Relaxed crystal structures

HgSO4 (I41/amd), relaxed in r2SCANh:
{"group": "I4_1/amd", "origin": 2, "cell": {"a": 7.258, "c": 5.952}, "sites": [["Hg", "4a", 0, 0.75, 0.125], ["S", "4b", 0, 0.25, 0.375], ["O", "16h", 0, 0.0878, 0.2238]]}

HgSO4 (C2/c), relaxed in r2SCANh:
{"group": "C2/c", "cell": {"a": 8.731, "b": 7.763, "c": 5.351, "beta": 116.91}, "sites": [["Hg", "4c", 0.25, 0.25, 0], ["S", "4e", 0, 0.3264, 0.25], ["O", "8f", 0.0308, 0.2071, 0.0516], ["O", "8f", 0.154, 0.4252, 0.4121]]}

HgSO4 (I-4), relaxed in r2SCANh:
{"group": "I-4", "cell": {"a": 5.938, "c": 4.959}, "sites": [["S", "2a", 0, 0, 0], ["Hg", "2c", 0, 0.5, 0.25], ["O", "8g", 0.138, 0.1527, 0.1683]]}

HgSO4 (C2/c), relaxed in r2SCANh:
{"group": "C2/c", "cell": {"a": 8.388, "b": 5.005, "c": 8.63, "beta": 86.08}, "sites": [["Hg", "4c", 0.25, 0.25, 0], ["S", "4e", 0, 0.4225, 0.25], ["O", "8f", 0.0176, 0.2443, 0.1085], ["O", "8f", 0.1455, 0.5797, 0.2551]]}

HgSO4 (C2/c), relaxed in r2SCANh:
{"group": "C2/c", "cell": {"a": 6.02, "b": 10.872, "c": 5.657, "beta": 118.28}, "sites": [["Hg", "4e", 0, 0.1123, 0.25], ["S", "4e", 0, 0.6399, 0.25], ["O", "8f", 0.2278, 0.5565, 0.3747], ["O", "8f", 0.0222, 0.7113, 0.045]]}

HgSO4 (C2/c), relaxed in r2SCANh:
{"group": "C2/c", "cell": {"a": 7.095, "b": 6.977, "c": 6.423, "beta": 93.37}, "sites": [["Hg", "4e", 0, 0.7035, 0.25], ["S", "4e", 0, 0.1811, 0.25], ["O", "8f", 0.165, 0.0615, 0.2195], ["O", "8f", -0.0351, 0.3171, 0.0719]]}

HgSO4 (Cmcm), relaxed in r2SCANh:
{"group": "Cmcm", "cell": {"a": 5.389, "b": 8.208, "c": 7.447}, "sites": [["Hg", "4a", 0, 0, 0], ["S", "4c", 0, 0.364, 0.25], ["O", "8f", 0, 0.2689, 0.0843], ["O", "8g", 0.2247, 0.471, 0.25]]}

HgSO4 (C2), relaxed in r2SCANh:
{"group": "C2", "cell": {"a": 8.401, "b": 5.175, "c": 5.794, "beta": 132.27}, "sites": [["S", "2a", 0, 0, 0], ["Hg", "2b", 0, 0.1816, 0.5], ["O", "4c", 0.1231, 0.1725, 0.2838], ["O", "4c", 0.1521, -0.1514, 0.0138]]}

HgSO4 (C2), relaxed in r2SCANh:
{"group": "C2", "cell": {"a": 8.539, "b": 5.01, "c": 8.467, "beta": 89.61}, "sites": [["Hg", "2a", 0, 0.186, 0], ["Hg", "2b", 0, 0.8575, 0.5], ["S", "4c", 0.2433, 0.0275, 0.7444], ["O", "4c", 0.2241, 0.1643, 0.9027], ["O", "4c", 0.2476, 0.2225, 0.6171], ["O", "4c", 0.3833, 0.8638, 0.7505], ["O", "4c", 0.098, 0.8583, 0.7268]]}
